Relaxed structures from a DFT study of these cases:
- interstitial F in TaN (P-6m2)
- a neutral N vacancy in TaN (P-6m2)
- F trapped at a vacancy of N in TaN (P-6m2)
- a neutral Ta vacancy in TaN (P-6m2)
- F trapped at a vacancy of Ta in TaN (P-6m2)
- F migration by the interstitial mechanism in TaN (P-6m2)

They can include metastable forms, forms that only their symmetry keeps from distorting, and reference structures, such as a clean host or a free molecule. Many lattices were held, and may come from another functional. Learned potentials proposed many of the starting structures, and made any amorphous part.

A supercell (1 F, 64 N and 64 Ta atoms), relaxed in r2SCAN:
129
Lattice="0 0 -11.5559 5.8809 -10.1861 0 -5.8809 -10.1861 0" pbc="T T T"
N -0.074 -18.633 -10.068
N -1.479 -16.125 -10.11
N 1.47 -16.092 -10.101
N -2.941 -13.593 -10.11
N 0.001 -13.582 -10.103
N 2.94 -13.582 -10.103
N -4.411 -11.122 -10.068
N -1.438 -11.055 -10.101
N 4.378 -11.055 -10.101
N 1.47 -11.037 -10.103
N 0.008 -8.485 -10.11
N 2.932 -8.484 -10.11
N -2.866 -8.447 -10.068
N -1.462 -5.939 -10.11
N 1.47 -5.943 -10.11
N 0 -3.406 -10.11
Ta 1.47 -17.824 -8.669
Ta -0.004 -15.274 -8.66
Ta -1.467 -12.74 -8.66
Ta 1.47 -12.733 -8.661
Ta -2.938 -10.188 -8.669
Ta 0.007 -10.186 -8.66
Ta 2.933 -10.186 -8.66
Ta -1.462 -7.635 -8.659
Ta 1.47 -7.638 -8.665
Ta 4.403 -7.635 -8.659
Ta -2.936 -5.088 -8.66
Ta 0.002 -5.095 -8.665
Ta 2.939 -5.095 -8.665
Ta -1.473 -2.554 -8.66
Ta 1.47 -2.557 -8.659
Ta -0.002 -0.002 -8.669
N 0.001 -18.676 -7.225
N -1.47 -16.126 -7.219
N 1.47 -16.13 -7.224
N -2.938 -13.584 -7.219
N 0.001 -13.582 -7.22
N 2.939 -13.582 -7.22
N -4.411 -11.035 -7.225
N -1.471 -11.036 -7.223
N 1.47 -11.037 -7.221
N 4.411 -11.036 -7.223
N -2.942 -8.49 -7.225
N 0.002 -8.491 -7.219
N 2.938 -8.491 -7.219
N -1.471 -5.94 -7.219
N 1.47 -5.943 -7.22
N -0.003 -3.398 -7.219
Ta 0 -15.28 -5.778
Ta -1.471 -12.733 -5.778
Ta 1.47 -12.733 -5.778
Ta -2.941 -10.186 -5.778
Ta -0.001 -10.186 -5.778
Ta 2.941 -10.186 -5.778
Ta -4.411 -7.64 -5.778
Ta -1.47 -7.64 -5.778
Ta 1.47 -7.64 -5.778
Ta 4.41 -7.64 -5.778
Ta -2.941 -5.094 -5.778
Ta 0 -5.093 -5.778
Ta 2.941 -5.093 -5.778
Ta -1.47 -2.547 -5.778
Ta 1.47 -2.547 -5.778
Ta 0 0 -5.778
N 0.001 -18.676 -4.332
N -1.47 -16.126 -4.338
N 1.47 -16.13 -4.333
N -2.938 -13.584 -4.337
N 0.001 -13.582 -4.336
N 2.94 -13.582 -4.336
N -4.411 -11.035 -4.332
N -1.471 -11.036 -4.333
N 1.47 -11.037 -4.336
N 4.411 -11.036 -4.333
N -2.942 -8.49 -4.332
N 0.002 -8.491 -4.337
N 2.938 -8.491 -4.337
N -1.471 -5.94 -4.338
N 1.47 -5.943 -4.337
N -0.003 -3.398 -4.337
Ta -0.004 -15.274 -2.897
Ta -1.467 -12.74 -2.897
Ta 1.47 -12.733 -2.895
Ta -2.938 -10.188 -2.888
Ta 0.007 -10.186 -2.897
Ta 2.933 -10.186 -2.897
Ta -4.411 -7.638 -2.888
Ta -1.462 -7.636 -2.897
Ta 1.47 -7.638 -2.892
Ta 4.403 -7.635 -2.897
Ta -2.936 -5.088 -2.897
Ta 0.002 -5.095 -2.892
Ta 2.939 -5.095 -2.892
Ta -1.473 -2.554 -2.897
Ta 1.47 -2.557 -2.897
Ta -0.002 -0.002 -2.888
N -0.075 -18.633 -1.489
N 1.47 -16.092 -1.455
N 0.001 -13.582 -1.454
N 2.94 -13.582 -1.454
N -4.411 -11.122 -1.489
N -1.438 -11.055 -1.455
N 4.378 -11.055 -1.455
N 1.47 -11.037 -1.454
N -2.866 -8.447 -1.489
N -1.479 -16.125 -1.447
N -2.941 -13.593 -1.447
N 0.008 -8.485 -1.447
N 2.932 -8.485 -1.447
N -1.462 -5.939 -1.447
N 1.47 -5.943 -1.447
N 0 -3.406 -1.447
Ta 1.47 -17.61 0
Ta -0.019 -15.249 0
Ta -1.454 -12.765 0
Ta 1.47 -12.733 0
Ta -2.753 -10.295 0
Ta 5.694 -10.295 0
Ta 0.036 -10.186 0
Ta 2.905 -10.185 0
F -4.411 -9.338 -0.001
Ta -1.458 -7.633 0
Ta 1.47 -7.634 0
Ta 4.398 -7.633 0
Ta -2.922 -5.063 0
Ta 0.005 -5.097 0
Ta 2.935 -5.097 0
Ta -1.487 -2.579 0
Ta 1.47 -2.562 0

A supercell (1 F, 63 N and 64 Ta atoms), relaxed in r2SCAN:
128
Lattice="0 0 -11.5559 5.8809 -10.1861 0 -5.8809 -10.1861 0" pbc="T T T"
Ta -1.465 -12.732 -11.555
Ta -2.936 -10.184 -11.555
Ta 2.935 -10.184 -11.555
Ta -1.472 -7.647 -11.555
Ta 1.47 -7.647 -11.555
Ta -4.365 -12.707 -11.504
Ta 4.363 -12.707 -11.504
Ta -0.001 -5.148 -11.504
N -0.001 -18.679 -10.115
N -1.474 -16.128 -10.115
N 1.472 -16.128 -10.115
N -2.935 -13.577 -10.106
N -0.001 -13.582 -10.113
N 2.933 -13.577 -10.106
N -4.403 -11.034 -10.106
N -1.469 -11.035 -10.111
N 1.467 -11.035 -10.111
N 4.402 -11.034 -10.107
N -2.94 -8.49 -10.113
N -0.001 -8.493 -10.111
N 2.939 -8.49 -10.113
N -1.469 -5.952 -10.106
N 1.468 -5.952 -10.106
N 0 -3.396 -10.107
Ta -0.001 -15.281 -8.668
Ta 2.938 -15.282 -8.663
Ta -1.468 -12.733 -8.665
Ta 1.467 -12.733 -8.665
Ta -2.939 -10.185 -8.665
Ta -0.001 -10.187 -8.666
Ta 2.938 -10.185 -8.665
Ta 5.88 -10.185 -8.663
Ta -4.412 -7.641 -8.668
Ta -1.471 -7.644 -8.665
Ta 1.47 -7.644 -8.665
Ta 4.41 -7.641 -8.668
Ta -0.001 -5.094 -8.658
Ta 2.942 -5.096 -8.663
Ta -1.471 -2.548 -8.658
Ta 1.469 -2.548 -8.658
N -0.001 -18.675 -7.223
N -1.47 -16.129 -7.223
N 1.469 -16.129 -7.223
N -2.939 -13.584 -7.223
N -0.001 -13.583 -7.223
N 2.937 -13.583 -7.223
N -4.411 -11.034 -7.223
N -1.47 -11.036 -7.223
N 1.469 -11.036 -7.223
N 4.41 -11.034 -7.223
N -2.942 -8.489 -7.223
N -0.001 -8.49 -7.223
N 2.94 -8.489 -7.223
N -1.473 -5.945 -7.223
N 1.472 -5.945 -7.223
N -0.001 -3.397 -7.223
Ta -0.001 -15.281 -5.777
Ta 2.938 -15.282 -5.782
Ta -1.468 -12.733 -5.78
Ta 1.467 -12.733 -5.78
Ta -2.939 -10.185 -5.78
Ta -0.001 -10.187 -5.779
Ta 2.938 -10.185 -5.78
Ta 5.88 -10.185 -5.782
Ta -4.412 -7.641 -5.777
Ta -1.471 -7.644 -5.78
Ta 1.47 -7.644 -5.78
Ta 4.41 -7.641 -5.777
Ta -0.001 -5.094 -5.787
Ta 2.942 -5.095 -5.782
Ta -1.471 -2.548 -5.787
Ta 1.469 -2.548 -5.787
N -0.001 -18.679 -4.33
N -1.474 -16.128 -4.331
N 1.472 -16.128 -4.331
N -2.935 -13.577 -4.339
N -0.001 -13.582 -4.332
N 2.933 -13.577 -4.339
N -4.403 -11.034 -4.339
N -1.469 -11.035 -4.335
N 1.467 -11.035 -4.335
N 4.402 -11.034 -4.339
N -2.94 -8.49 -4.332
N -0.001 -8.492 -4.335
N 2.939 -8.49 -4.332
N -1.469 -5.952 -4.339
N 1.468 -5.952 -4.339
N -0.001 -3.397 -4.338
Ta -0.001 -15.28 -2.889
Ta -4.365 -12.707 -2.941
Ta -1.465 -12.732 -2.891
Ta 1.464 -12.732 -2.891
Ta 4.363 -12.707 -2.941
Ta -2.936 -10.184 -2.891
Ta -0.001 -10.187 -2.889
Ta 2.935 -10.184 -2.891
Ta -4.411 -7.641 -2.889
Ta -1.472 -7.647 -2.891
Ta 1.47 -7.647 -2.891
Ta 4.41 -7.641 -2.889
Ta -2.935 -5.091 -2.889
Ta -0.001 -5.148 -2.941
Ta 2.934 -5.091 -2.889
Ta -0.001 -0.008 -2.889
N -0.001 -18.682 -1.445
N -1.476 -16.126 -1.445
N 1.475 -16.126 -1.445
N -2.966 -13.569 -1.445
N -0.001 -13.58 -1.445
N 2.964 -13.569 -1.445
N -4.412 -11.064 -1.445
N 4.411 -11.064 -1.445
N -1.468 -11.035 -1.445
N 1.467 -11.034 -1.445
N -2.939 -8.491 -1.445
N -0.001 -8.493 -1.445
N 2.938 -8.491 -1.445
N -1.447 -5.929 -1.445
N 1.446 -5.929 -1.445
F -0.001 -3.397 -1.446
Ta -0.001 -15.28 0
Ta 1.464 -12.732 0.001
Ta -0.001 -10.187 0
Ta -4.411 -7.641 0
Ta 4.41 -7.641 0
Ta -2.935 -5.091 0
Ta 2.934 -5.091 0
Ta -0.001 -0.008 0

A supercell (1 F, 64 N and 63 Ta atoms), relaxed in r2SCAN:
128
Lattice="0 0 -11.5559 5.8809 -10.1861 0 -5.8809 -10.1861 0" pbc="T T T"
N -0.001 -18.579 -10.079
N -1.477 -16.132 -10.119
N 1.475 -16.132 -10.119
N -2.931 -13.587 -10.121
N -0.001 -13.588 -10.114
N 2.929 -13.587 -10.121
N -1.453 -11.032 -10.116
N 1.451 -11.032 -10.117
N -2.953 -8.499 -10.124
N -0.001 -8.484 -10.116
N 2.951 -8.5 -10.124
N -1.47 -5.94 -10.118
N 1.468 -5.94 -10.118
N -0.001 -3.405 -10.1
N -4.236 -11.067 -10.006
N 4.234 -11.068 -10.006
Ta 5.88 -10.185 -8.788
Ta -1.463 -17.822 -8.669
Ta 1.461 -17.822 -8.67
Ta -0.001 -15.278 -8.666
Ta -4.395 -12.723 -8.666
Ta -1.461 -12.739 -8.664
Ta 1.459 -12.739 -8.664
Ta 4.393 -12.723 -8.666
Ta -2.917 -10.191 -8.652
Ta -0.001 -10.182 -8.667
Ta 2.915 -10.192 -8.652
Ta -1.47 -7.635 -8.668
Ta 1.468 -7.635 -8.668
Ta -2.942 -5.095 -8.667
Ta -0.001 -5.087 -8.667
Ta 2.94 -5.095 -8.667
N -0.001 -18.689 -7.239
N -1.47 -16.129 -7.221
N 1.468 -16.129 -7.221
N -2.939 -13.582 -7.219
N -0.001 -13.586 -7.22
N 2.936 -13.582 -7.219
N -4.418 -11.028 -7.232
N -1.464 -11.039 -7.214
N 1.462 -11.039 -7.214
N 4.416 -11.028 -7.232
N -2.94 -8.482 -7.216
N -0.001 -8.482 -7.221
N 2.938 -8.482 -7.216
N -1.472 -5.939 -7.223
N 1.47 -5.939 -7.223
N -0.001 -3.391 -7.221
Ta -0.001 -15.283 -5.778
Ta 2.938 -15.278 -5.778
Ta -1.471 -12.734 -5.778
Ta 1.469 -12.734 -5.778
Ta 4.411 -12.727 -5.778
Ta -2.944 -10.184 -5.778
Ta -0.001 -10.186 -5.778
Ta 2.941 -10.184 -5.778
Ta 5.88 -10.185 -5.778
Ta -4.413 -7.644 -5.778
Ta -1.472 -7.636 -5.778
Ta 1.47 -7.636 -5.778
Ta 4.411 -7.644 -5.778
Ta -0.001 -5.087 -5.778
Ta 2.941 -5.092 -5.778
Ta 1.467 -2.541 -5.778
N -0.001 -18.689 -4.316
N -1.47 -16.129 -4.335
N 1.468 -16.129 -4.335
N -2.939 -13.581 -4.336
N -0.001 -13.586 -4.335
N 2.936 -13.581 -4.336
N -4.418 -11.028 -4.323
N -1.464 -11.039 -4.341
N 1.462 -11.039 -4.341
N 4.416 -11.028 -4.323
N -2.94 -8.482 -4.34
N -0.001 -8.482 -4.334
N 2.938 -8.482 -4.34
N -1.472 -5.939 -4.333
N 1.47 -5.939 -4.333
N -0.001 -3.391 -4.335
Ta -1.463 -17.822 -2.886
Ta 1.461 -17.822 -2.886
Ta -0.001 -15.278 -2.889
Ta -4.395 -12.724 -2.889
Ta -1.461 -12.739 -2.892
Ta 1.459 -12.739 -2.892
Ta 4.393 -12.723 -2.889
Ta -2.917 -10.191 -2.904
Ta -0.001 -10.182 -2.889
Ta 2.915 -10.191 -2.904
Ta -1.471 -7.635 -2.888
Ta 1.468 -7.635 -2.888
Ta -2.942 -5.095 -2.888
Ta -0.001 -5.087 -2.888
Ta 2.94 -5.095 -2.888
Ta 5.88 -10.184 -2.767
N -0.001 -18.578 -1.477
N -4.236 -11.068 -1.55
N 4.234 -11.068 -1.55
N -0.001 -3.405 -1.455
N -1.477 -16.132 -1.436
N 1.475 -16.132 -1.436
N -2.931 -13.587 -1.435
N -0.001 -13.588 -1.441
N 2.929 -13.587 -1.435
N -1.453 -11.032 -1.439
N 1.451 -11.032 -1.439
N -2.953 -8.499 -1.431
N -0.001 -8.484 -1.44
N 2.951 -8.5 -1.431
N -1.47 -5.94 -1.438
N 1.468 -5.94 -1.438
Ta -1.425 -17.843 0
Ta 1.423 -17.844 0
Ta -0.001 -15.29 0
Ta -4.344 -12.702 0
Ta -1.461 -12.736 0
Ta 1.458 -12.736 0
Ta 4.342 -12.702 0
Ta -2.952 -10.224 0
Ta -0.001 -10.183 0
Ta 2.95 -10.224 0
Ta -1.484 -7.648 0
Ta 1.482 -7.648 0
Ta -2.944 -5.102 0
Ta -0.001 -5.074 0
Ta 2.942 -5.102 0
F -0.001 -1.266 -0.001
